Relaxed crystal structures

Li6AuIn (R-3m), relaxed in r2SCAN+rVV10:
{"group": "R-3m", "cell": {"a": 4.56, "c": 22.188}, "sites": [["Li", "6c", 0, 0, 0.1189], ["Li", "6c", 0, 0, 0.2453], ["Li", "6c", 0, 0, 0.3703], ["Au", "3a", 0, 0, 0], ["In", "3b", 0, 0, 0.5]]}

Li6TlPb (R-3m), relaxed in r2SCAN+rVV10:
{"group": "R-3m", "cell": {"a": 4.684, "c": 22.982}, "sites": [["Li", "6c", 0, 0, 0.1251], ["Li", "6c", 0, 0, 0.2467], ["Li", "6c", 0, 0, 0.375], ["Tl", "3a", 0, 0, 0], ["Pb", "3b", 0, 0, 0.5]]}

Li3In (Fm-3m), relaxed in r2SCAN+rVV10:
{"group": "Fm-3m", "cell": {"a": 6.621}, "sites": [["In", "4a", 0, 0, 0], ["Li", "4b", 0.5, 0.5, 0.5], ["Li", "8c", 0.25, 0.25, 0.25]]}

Li6CdPb (R-3m), relaxed in r2SCAN+rVV10:
{"group": "R-3m", "cell": {"a": 4.695, "c": 22.884}, "sites": [["Li", "6c", 0, 0, 0.1259], ["Li", "6c", 0, 0, 0.2452], ["Li", "6c", 0, 0, 0.375], ["Cd", "3a", 0, 0, 0], ["Pb", "3b", 0, 0, 0.5]]}

Li6AuTl (R-3m), relaxed in r2SCAN+rVV10:
{"group": "R-3m", "cell": {"a": 4.547, "c": 22.173}, "sites": [["Li", "6c", 0, 0, 0.1197], ["Li", "6c", 0, 0, 0.2471], ["Li", "6c", 0, 0, 0.3708], ["Au", "3a", 0, 0, 0], ["Tl", "3b", 0, 0, 0.5]]}

Li6TlSn (R-3m), relaxed in r2SCAN+rVV10:
{"group": "R-3m", "cell": {"a": 4.649, "c": 22.869}, "sites": [["Li", "6c", 0, 0, 0.1257], ["Li", "6c", 0, 0, 0.2447], ["Li", "6c", 0, 0, 0.3759], ["Tl", "3a", 0, 0, 0], ["Sn", "3b", 0, 0, 0.5]]}

Li6AuSn (R-3m), relaxed in r2SCAN+rVV10:
{"group": "R-3m", "cell": {"a": 4.558, "c": 21.927}, "sites": [["Li", "6c", 0, 0, 0.1209], ["Li", "6c", 0, 0, 0.2422], ["Li", "6c", 0, 0, 0.3711], ["Au", "3a", 0, 0, 0], ["Sn", "3b", 0, 0, 0.5]]}

Li6ZnPb (R-3m), relaxed in r2SCAN+rVV10:
{"group": "R-3m", "cell": {"a": 4.63, "c": 22.445}, "sites": [["Li", "6c", 0, 0, 0.1224], ["Li", "6c", 0, 0, 0.2431], ["Li", "6c", 0, 0, 0.372], ["Zn", "3a", 0, 0, 0], ["Pb", "3b", 0, 0, 0.5]]}
